Relaxed structures from a DFT study of interstitial F at the metastable form of the coincidence interface of IrAl(110) with O-terminated α-quartz SiO2(0001)

They can include metastable forms and reference structures, such as a clean host or a free molecule. Learned potentials proposed many of the starting structures, and made any amorphous part.

A slab (Al63FIr63O72Si30), relaxed in r2SCAN with the first 38 atoms held:
229
Lattice="0 8.4671 0 -14.9678 0 0 0 0 36.99" pbc="T T F"
Si -12.256 1.557 15.006
Si -9.775 5.786 15.06
Si -14.774 5.717 15.226
Si -7.332 1.705 15.258
Si -2.222 1.683 15.301
Si -4.748 5.97 15.283
O -13.635 0.93 15.491
O -1.036 4.882 15.821
O -11.019 5.281 15.92
O -5.954 1.797 16.132
O -8.52 5.962 16.1
O -3.39 6.124 16.163
O -8.517 1.455 16.341
O -11.308 1.643 16.339
O -3.344 1.231 16.429
O -0.981 1.627 16.401
O -5.862 5.511 16.428
O -13.757 5.891 16.5
Al -14.227 0.885 17.113
Al -2.142 5.131 17.144
Al -4.931 0.855 17.307
Al -7.631 5.021 17.32
Al -10.831 0.613 17.726
Al -10.921 5.033 17.654
Al -1.972 0.691 17.846
Al -7.91 0.736 17.88
Al -13.835 4.81 17.919
Ir -12.252 2.88 18.032
Al -4.904 4.964 17.968
Ir -9.26 7.102 18.038
Ir -6.34 2.924 18.108
Ir -0.523 2.973 18.095
Ir -9.247 3.054 18.079
Ir -3.344 3.057 18.126
Ir -12.515 7.248 18.087
Ir -3.443 7.165 18.106
Ir -0.326 7.245 18.101
Ir -6.288 7.28 18.102
O -8.796 3.023 6.525
O -6.071 7.241 6.505
O -13.986 2.9 6.647
O -3.58 3.067 6.639
O -1.392 7.292 6.633
F -10.425 8.165 6.597
O -12.693 7.072 7.074
O -4.627 2.24 7.547
O -7.095 6.491 7.498
O -9.697 2.31 7.645
O -2.316 6.432 7.636
O -14.875 2.128 7.744
O -11.87 6.12 7.744
Si -11.22 7.712 7.866
Si -6.17 7.71 8.049
Si -8.702 3.526 8.061
Si -13.89 3.344 8.201
Si -3.743 3.436 8.204
Si -1.392 7.643 8.212
O -6.804 0.632 8.493
O -9.307 4.907 8.541
O -11.994 0.448 8.651
O -14.532 4.716 8.704
O -4.455 4.772 8.702
O -2.091 0.486 8.792
O -7.437 3.151 8.995
O -10.003 7.404 8.981
O -12.629 2.983 9.128
O -5.017 7.333 9.117
O -0.17 7.252 9.184
O -2.62 3.032 9.293
Si -6.96 1.747 9.64
Si -9.48 6.06 9.659
Si -12.06 1.59 9.752
Si -14.568 5.877 9.819
Si -4.523 5.951 9.792
Si -2.106 1.63 9.921
O -10.608 1.913 10.399
O -5.549 1.999 10.407
O -13.11 6.165 10.424
O -8.043 6.29 10.399
O -3.07 6.199 10.462
O -0.644 1.855 10.559
O -8.043 1.236 10.72
O -10.534 5.501 10.762
O -13.083 1.143 10.943
O -0.609 5.414 11.013
O -5.56 5.536 10.963
O -3.139 1.181 11.098
Si -9.483 1.386 11.423
Si -11.968 5.69 11.461
Si -7.057 5.717 11.538
Si -4.629 1.491 11.633
Si -2.065 5.711 11.63
Si -14.495 1.433 11.655
O -9.876 8.414 12.039
O -12.401 4.279 12.115
O -7.546 4.281 12.094
O -5.271 0.176 12.316
O -2.638 4.379 12.349
O -0.013 0.109 12.451
O -9.351 2.448 12.64
O -11.871 6.804 12.631
O -14.37 2.644 12.721
O -4.555 2.628 12.788
O -7.018 6.745 12.798
O -1.991 6.868 12.757
Si -8.48 3.648 13.249
Si -10.846 7.895 13.221
Si -13.327 3.732 13.31
Si -3.598 3.729 13.46
Si -6.177 7.946 13.451
Si -1.026 7.917 13.509
O -11.634 0.69 13.812
O -9.444 4.777 13.848
O -14.14 4.955 13.967
O -7.183 0.513 14.173
O -1.989 0.575 14.18
O -4.548 4.829 14.173
O -9.991 7.252 14.422
O -12.42 3.062 14.454
O -7.557 3.095 14.47
O -2.673 3.045 14.612
O -5.182 7.359 14.607
O -0.249 7.181 14.711
Ir -9.375 0.671 20.045
Al -13.836 2.771 19.976
Al -10.837 2.798 20.019
Ir -12.36 4.908 20.045
Al -10.863 7.023 19.957
Al -1.871 7.026 20.028
Ir -12.338 0.68 20.075
Ir -6.378 0.695 20.109
Ir -3.385 0.686 20.086
Ir -0.399 0.719 20.092
Al -7.86 2.809 20.061
Al -4.868 2.786 20.081
Al -1.898 2.819 20.116
Ir -9.377 4.925 20.072
Ir -6.382 4.921 20.092
Ir -3.37 4.942 20.133
Ir -0.376 4.913 20.077
Al -13.872 7.048 20.096
Al -7.86 7.017 20.053
Al -4.877 7.049 20.11
Al -13.841 0.697 22.132
Al -10.876 0.685 22.127
Al -7.877 0.687 22.139
Al -1.89 0.695 22.141
Al -13.862 4.915 22.119
Al -10.852 4.922 22.117
Al -7.891 4.925 22.14
Al -4.877 0.69 22.166
Ir -12.357 2.807 22.166
Ir -9.37 2.787 22.172
Ir -6.375 2.803 22.206
Ir -3.389 2.804 22.215
Ir -0.375 2.796 22.201
Al -4.882 4.926 22.15
Al -1.866 4.925 22.163
Ir -12.351 7.019 22.167
Ir -9.378 7.044 22.173
Ir -6.384 7.031 22.2
Ir -3.371 7.037 22.214
Ir -0.392 7.048 22.186
Ir -12.352 4.908 24.248
Ir -12.354 0.68 24.259
Ir -9.373 0.682 24.271
Ir -6.385 0.675 24.277
Ir -3.38 0.68 24.288
Ir -0.378 0.679 24.276
Al -13.85 2.797 24.305
Al -10.862 2.794 24.289
Al -7.871 2.799 24.279
Al -4.881 2.798 24.338
Al -1.879 2.798 24.3
Ir -9.373 4.915 24.258
Ir -6.383 4.92 24.276
Ir -3.381 4.912 24.28
Ir -0.375 4.917 24.272
Al -13.852 7.033 24.263
Al -10.864 7.039 24.287
Al -7.894 7.039 24.296
Al -4.88 7.036 24.294
Al -1.867 7.035 24.319
Ir -12.379 7.048 26.342
Al -13.852 0.698 26.4
Al -10.857 0.691 26.447
Al -7.873 0.682 26.432
Al -4.926 0.699 26.403
Al -1.851 0.676 26.39
Ir -12.338 2.782 26.362
Ir -9.332 2.798 26.358
Ir -6.408 2.803 26.39
Ir -3.359 2.792 26.415
Ir -0.404 2.817 26.396
Al -13.812 4.905 26.384
Al -10.874 4.917 26.381
Al -7.888 4.934 26.392
Al -4.881 4.912 26.383
Al -1.893 4.932 26.386
Ir -6.38 7.046 26.373
Ir -3.394 7.047 26.364
Ir -0.334 7.022 26.388
Ir -9.394 7.052 26.374
Ir -3.414 0.619 28.412
Ir -0.399 0.643 28.45
Ir -12.373 4.762 28.445
Ir -9.366 5.033 28.413
Ir -6.409 4.959 28.41
Ir -3.372 5.007 28.427
Ir -0.358 4.951 28.413
Ir -9.376 0.567 28.526
Ir -6.339 0.655 28.541
Ir -12.35 0.848 28.509
Al -1.837 7.04 28.547
Al -13.97 2.775 28.618
Al -10.676 2.864 28.584
Al -4.883 2.879 28.56
Al -11.054 6.963 28.574
Al -4.908 6.976 28.575
Al -7.844 7.061 28.636
Ir -7.931 2.76 28.829
Ir -1.9 2.794 28.842
Ir -13.742 7.1 28.796
Al -10.874 0.665 30.406
Al -1.987 0.99 30.418
Al -7.896 4.561 30.356
Al -1.896 4.616 30.367
Al -13.792 5.364 30.398
Al -4.829 0.649 30.492

A slab (Al63FIr63O72Si30), relaxed in r2SCAN with the first 38 atoms held:
229
Lattice="0 8.4671 0 -14.9678 0 0 0 0 36.99" pbc="T T F"
Si -12.256 1.557 15.006
Si -9.775 5.786 15.06
Si -14.774 5.717 15.226
Si -7.332 1.705 15.258
Si -2.222 1.683 15.301
Si -4.748 5.97 15.283
O -13.635 0.93 15.491
O -1.036 4.882 15.821
O -11.019 5.281 15.92
O -5.954 1.797 16.132
O -8.52 5.962 16.1
O -3.39 6.124 16.163
O -8.517 1.455 16.341
O -11.308 1.643 16.339
O -3.344 1.231 16.429
O -0.981 1.627 16.401
O -5.862 5.511 16.428
O -13.757 5.891 16.5
Al -14.227 0.885 17.113
Al -2.142 5.131 17.144
Al -4.931 0.855 17.307
Al -7.631 5.021 17.32
Al -10.831 0.613 17.726
Al -10.921 5.033 17.654
Al -1.972 0.691 17.846
Al -7.91 0.736 17.88
Al -13.835 4.81 17.919
Ir -12.252 2.88 18.032
Al -4.904 4.964 17.968
Ir -9.26 7.102 18.038
Ir -6.34 2.924 18.108
Ir -0.523 2.973 18.095
Ir -9.247 3.054 18.079
Ir -3.344 3.057 18.126
Ir -12.515 7.248 18.087
Ir -3.443 7.165 18.106
Ir -0.326 7.245 18.101
Ir -6.288 7.28 18.102
O -8.825 2.951 6.511
O -11.393 7.23 6.539
O -6.109 7.23 6.506
O -13.981 2.893 6.643
O -3.602 3.051 6.627
O -1.386 7.301 6.618
O -4.643 2.227 7.546
O -7.115 6.482 7.525
O -12.214 6.389 7.647
O -2.3 6.429 7.623
O -9.701 2.216 7.652
O -14.851 2.111 7.754
Si -8.729 3.463 8.042
Si -11.305 7.662 8.095
Si -6.169 7.695 8.052
Si -13.901 3.359 8.19
Si -3.753 3.425 8.192
Si -1.388 7.648 8.197
O -6.807 0.615 8.501
O -9.348 4.848 8.515
O -12.014 0.506 8.652
O -14.561 4.719 8.695
O -4.458 4.766 8.687
O -2.092 0.485 8.783
O -7.457 3.129 8.979
O -9.994 7.359 8.99
O -12.625 3.031 9.118
O -5.003 7.324 9.105
O -0.15 7.267 9.157
O -2.622 3.029 9.273
Si -6.963 1.738 9.642
Si -9.467 5.979 9.655
Si -12.072 1.657 9.777
Si -14.564 5.89 9.801
Si -4.51 5.942 9.783
Si -2.114 1.629 9.912
O -10.604 1.93 10.392
O -5.557 2.005 10.404
O -13.079 6.162 10.367
O -8.035 6.237 10.367
O -3.053 6.183 10.441
O -0.651 1.859 10.55
O -8.054 1.227 10.714
O -10.539 5.473 10.755
O -13.094 1.182 10.944
O -0.587 5.445 11.013
O -5.549 5.531 10.954
O -3.147 1.18 11.082
Si -9.485 1.391 11.431
Si -11.977 5.677 11.453
Si -7.044 5.705 11.533
Si -4.631 1.498 11.632
Si -2.055 5.717 11.627
Si -14.516 1.445 11.661
O -9.902 8.416 12.017
O -12.433 4.271 12.089
O -7.54 4.275 12.092
O -5.274 0.185 12.31
O -2.619 4.383 12.343
O -0.014 0.108 12.438
O -9.353 2.454 12.638
O -11.879 6.801 12.605
O -14.398 2.653 12.725
O -1.998 6.884 12.74
O -4.547 2.644 12.771
O -7.026 6.76 12.764
Si -10.858 7.892 13.215
Si -13.34 3.731 13.311
Si -8.476 3.651 13.255
Si -6.182 7.95 13.446
Si -3.587 3.737 13.457
Si -1.028 7.921 13.507
O -11.646 0.684 13.802
O -9.444 4.783 13.837
O -14.136 4.962 13.961
O -7.189 0.519 14.159
O -1.987 0.582 14.168
O -4.54 4.838 14.159
O -12.412 3.055 14.429
O -9.993 7.245 14.4
O -7.552 3.095 14.465
O -2.668 3.043 14.601
O -5.19 7.351 14.59
O -0.246 7.177 14.694
Ir -9.374 0.671 20.045
Al -13.835 2.769 19.976
Al -10.837 2.797 20.021
Ir -12.359 4.907 20.046
Al -10.863 7.022 19.958
Al -1.871 7.025 20.028
Ir -12.337 0.679 20.075
Ir -6.378 0.694 20.109
Ir -3.385 0.686 20.084
Ir -0.398 0.718 20.092
Al -7.859 2.808 20.063
Al -4.868 2.785 20.082
Al -1.897 2.818 20.116
Ir -9.377 4.924 20.073
Ir -6.381 4.921 20.092
Ir -3.369 4.941 20.133
Ir -0.375 4.913 20.076
Al -13.87 7.047 20.097
Al -7.86 7.016 20.054
Al -4.876 7.048 20.111
Al -13.84 0.696 22.133
Al -10.876 0.685 22.13
Al -7.877 0.686 22.141
Al -1.889 0.694 22.14
Al -13.861 4.914 22.121
Al -10.854 4.921 22.12
Al -7.889 4.924 22.141
Al -4.876 0.689 22.166
Ir -12.357 2.806 22.168
Ir -9.37 2.786 22.174
Ir -6.374 2.803 22.206
Ir -3.389 2.803 22.212
Ir -0.373 2.795 22.199
Al -4.881 4.925 22.151
Al -1.865 4.924 22.164
Ir -12.351 7.018 22.168
Ir -9.378 7.043 22.173
Ir -6.383 7.03 22.2
Ir -3.369 7.035 22.211
Ir -0.391 7.046 22.186
Ir -12.355 0.678 24.261
Ir -9.374 0.681 24.273
Ir -6.383 0.674 24.277
Ir -3.377 0.678 24.281
Ir -0.376 0.677 24.275
Al -13.85 2.797 24.308
Al -10.864 2.793 24.292
Al -7.868 2.797 24.28
Al -4.878 2.795 24.337
Al -1.877 2.797 24.295
Ir -12.355 4.908 24.253
Ir -9.372 4.914 24.258
Ir -6.381 4.918 24.277
Ir -3.379 4.91 24.278
Ir -0.374 4.915 24.271
Al -13.855 7.032 24.265
Al -10.865 7.038 24.288
Al -7.893 7.039 24.297
Al -4.877 7.036 24.293
Al -1.866 7.033 24.319
Ir -12.385 7.048 26.343
Al -13.859 0.698 26.407
Al -7.871 0.681 26.431
Al -4.919 0.697 26.403
Al -1.85 0.672 26.39
Ir -12.34 2.783 26.362
Ir -9.331 2.796 26.357
Ir -6.403 2.799 26.392
Ir -3.353 2.787 26.402
Ir -0.404 2.817 26.39
Al -13.83 4.902 26.409
Al -10.871 4.918 26.376
Al -7.886 4.932 26.391
Al -4.876 4.91 26.384
Al -1.883 4.928 26.394
Ir -6.38 7.045 26.373
Ir -3.393 7.047 26.357
Ir -0.336 7.011 26.389
Ir -9.394 7.052 26.374
Al -10.863 0.691 26.451
Ir -3.408 0.619 28.411
Ir -12.354 4.755 28.438
Ir -9.364 5.037 28.412
Ir -6.408 4.953 28.404
Ir -3.361 5.012 28.418
Ir -9.378 0.563 28.526
Ir -0.416 0.646 28.45
Ir -6.338 0.658 28.54
Ir -12.361 0.872 28.516
Ir -0.378 4.963 28.473
Al -14.009 2.786 28.636
Al -10.661 2.86 28.586
Al -4.846 2.886 28.561
Al -11.054 6.971 28.567
Al -4.898 6.969 28.573
Al -1.842 7.041 28.558
Al -7.835 7.061 28.635
Ir -7.929 2.762 28.823
Ir -13.727 7.107 28.788
Ir -1.91 2.815 28.879
Al -10.878 0.667 30.403
Al -1.99 1.028 30.426
Al -7.89 4.563 30.353
Al -2.008 4.618 30.441
Al -13.744 5.366 30.372
Al -4.831 0.649 30.477
F -1.948 5 32.051
